Relaxed structures: ZrV5Ga2N2

In ZrV5Ga2N2, every V atom was replaced by Ti or Hf. Each began in the structure of ZrV5Ga2N2, and the atoms and the lattice relaxed within its symmetry.

ZrV5Ga2N2 (Amm2), relaxed in vdW-DF3-opt1 (Quantum ESPRESSO):
{"group": "Amm2", "cell": {"a": 8.256, "b": 2.973, "c": 10.125}, "sites": [["Ga", "2a", 0, 0, 0.237], ["Ga", "2b", 0.5, 0, 0.75], ["N", "4c", 0.2633, 0, 0.0022], ["V", "2b", 0.5, 0, 0.0397], ["V", "4c", 0.2316, 0, 0.6315], ["V", "4c", 0.2943, 0, 0.3731], ["Zr", "2a", 0, 0, 0.9597]]}

ZrV5Ga2N2 (Amm2), relaxed in r2SCAN+SOC (our DFT code):
{"group": "Amm2", "cell": {"a": 8.308, "b": 2.977, "c": 10.165}, "sites": [["Ga", "2a", 0, 0, 0.2358], ["Ga", "2b", 0.5, 0, 0.7522], ["N", "4c", 0.2637, 0, 0.0021], ["V", "2b", 0.5, 0, 0.0412], ["V", "4c", 0.235, 0, 0.6317], ["V", "4c", 0.2899, 0, 0.3719], ["Zr", "2a", 0, 0, 0.9594]]}

ZrV5Ga2N2 (Amm2), relaxed in HSE06 (our DFT code):
{"group": "Amm2", "cell": {"a": 8.287, "b": 2.964, "c": 10.088}, "sites": [["Ga", "2a", 0, 0, 0.2305], ["Ga", "2b", 0.5, 0, 0.7591], ["N", "4c", 0.2641, 0, 0.0016], ["V", "2b", 0.5, 0, 0.0474], ["V", "4c", 0.2409, 0, 0.6309], ["V", "4c", 0.2826, 0, 0.3707], ["Zr", "2a", 0, 0, 0.9566]]}

ZrTi5Ga2N2 (Amm2), relaxed in PBEsol (our DFT code):
{"group": "Amm2", "cell": {"a": 8.45, "b": 3.108, "c": 10.549}, "sites": [["Ga", "2a", 0, 0, 0.2417], ["Ga", "2b", 0.5, 0, 0.7492], ["N", "4c", 0.2593, 0, 0.0013], ["Ti", "2b", 0.5, 0, 0.0432], ["Ti", "4c", 0.2185, 0, 0.6272], ["Ti", "4c", 0.2955, 0, 0.3757], ["Zr", "2a", 0, 0, 0.9574]]}

ZrTi5Ga2N2 (Amm2), relaxed in HSE06 (our DFT code):
{"group": "Amm2", "cell": {"a": 8.478, "b": 3.111, "c": 10.619}, "sites": [["Ga", "2a", 0, 0, 0.242], ["Ga", "2b", 0.5, 0, 0.749], ["N", "4c", 0.2598, 0, 0.0013], ["Ti", "2b", 0.5, 0, 0.043], ["Ti", "4c", 0.2191, 0, 0.6266], ["Ti", "4c", 0.2946, 0, 0.3763], ["Zr", "2a", 0, 0, 0.9575]]}

Hf5ZrGa2N2 (Amm2), relaxed in PBEsol (our DFT code):
{"group": "Amm2", "cell": {"a": 8.71, "b": 3.324, "c": 11.153}, "sites": [["Ga", "2a", 0, 0, 0.2513], ["Ga", "2b", 0.5, 0, 0.747], ["Hf", "2b", 0.5, 0, 0.0488], ["Hf", "4c", 0.2043, 0, 0.6285], ["Hf", "4c", 0.2974, 0, 0.3719], ["N", "4c", 0.2522, 0, 0.0003], ["Zr", "2a", 0, 0, 0.9513]]}

Hf5ZrGa2N2 (Amm2), relaxed in vdW-DF3-opt1 (Quantum ESPRESSO):
{"group": "Amm2", "cell": {"a": 8.705, "b": 3.329, "c": 11.149}, "sites": [["Ga", "2a", 0, 0, 0.2514], ["Ga", "2b", 0.5, 0, 0.7466], ["Hf", "2b", 0.5, 0, 0.0493], ["Hf", "4c", 0.2038, 0, 0.6287], ["Hf", "4c", 0.2982, 0, 0.3718], ["N", "4c", 0.2525, 0, 0.0004], ["Zr", "2a", 0, 0, 0.9509]]}

Hf5ZrGa2N2 (Amm2), relaxed in r2SCAN+SOC (our DFT code):
{"group": "Amm2", "cell": {"a": 8.749, "b": 3.346, "c": 11.22}, "sites": [["Ga", "2a", 0, 0, 0.251], ["Ga", "2b", 0.5, 0, 0.747], ["Hf", "2b", 0.5, 0, 0.0497], ["Hf", "4c", 0.2044, 0, 0.6289], ["Hf", "4c", 0.2976, 0, 0.3716], ["N", "4c", 0.2528, 0, 0.0004], ["Zr", "2a", 0, 0, 0.9506]]}

Hf5ZrGa2N2 (Amm2), relaxed in HSE06 (our DFT code):
{"group": "Amm2", "cell": {"a": 8.762, "b": 3.345, "c": 11.274}, "sites": [["Ga", "2a", 0, 0, 0.2519], ["Ga", "2b", 0.5, 0, 0.747], ["Hf", "2b", 0.5, 0, 0.049], ["Hf", "4c", 0.2044, 0, 0.6278], ["Hf", "4c", 0.2964, 0, 0.3725], ["N", "4c", 0.252, 0, 0.0003], ["Zr", "2a", 0, 0, 0.9511]]}

Hf5ZrGa2N2 (Amm2), held on the lattice of ZrV5Ga2N2, relaxed in r2SCAN (our DFT code):
{"group": "Amm2", "cell": {"a": 8.302, "b": 2.977, "c": 10.172}, "sites": [["Ga", "2a", 0, 0, 0.2533], ["Ga", "2b", 0.5, 0, 0.745], ["Hf", "2b", 0.5, 0, 0.0453], ["Hf", "4c", 0.2028, 0, 0.6363], ["Hf", "4c", 0.2987, 0, 0.3641], ["N", "4c", 0.2522, 0, 0.0003], ["Zr", "2a", 0, 0, 0.9549]]}

Hf5ZrGa2N2 (Amm2), held on the lattice of ZrV5Ga2N2, relaxed in PBEsol (our DFT code):
{"group": "Amm2", "cell": {"a": 8.268, "b": 2.958, "c": 10.117}, "sites": [["Ga", "2a", 0, 0, 0.2544], ["Ga", "2b", 0.5, 0, 0.7443], ["Hf", "2b", 0.5, 0, 0.0441], ["Hf", "4c", 0.2025, 0, 0.6368], ["Hf", "4c", 0.2986, 0, 0.3636], ["N", "4c", 0.2519, 0, 0.0002], ["Zr", "2a", 0, 0, 0.9562]]}

Hf5ZrGa2N2 (Amm2), held on the lattice of ZrV5Ga2N2, relaxed in HSE06 (our DFT code):
{"group": "Amm2", "cell": {"a": 8.289, "b": 2.963, "c": 10.09}, "sites": [["Ga", "2a", 0, 0, 0.2528], ["Ga", "2b", 0.5, 0, 0.746], ["Hf", "2b", 0.5, 0, 0.0447], ["Hf", "4c", 0.2034, 0, 0.6359], ["Hf", "4c", 0.2975, 0, 0.3645], ["N", "4c", 0.2516, 0, 0.0002], ["Zr", "2a", 0, 0, 0.9553]]}
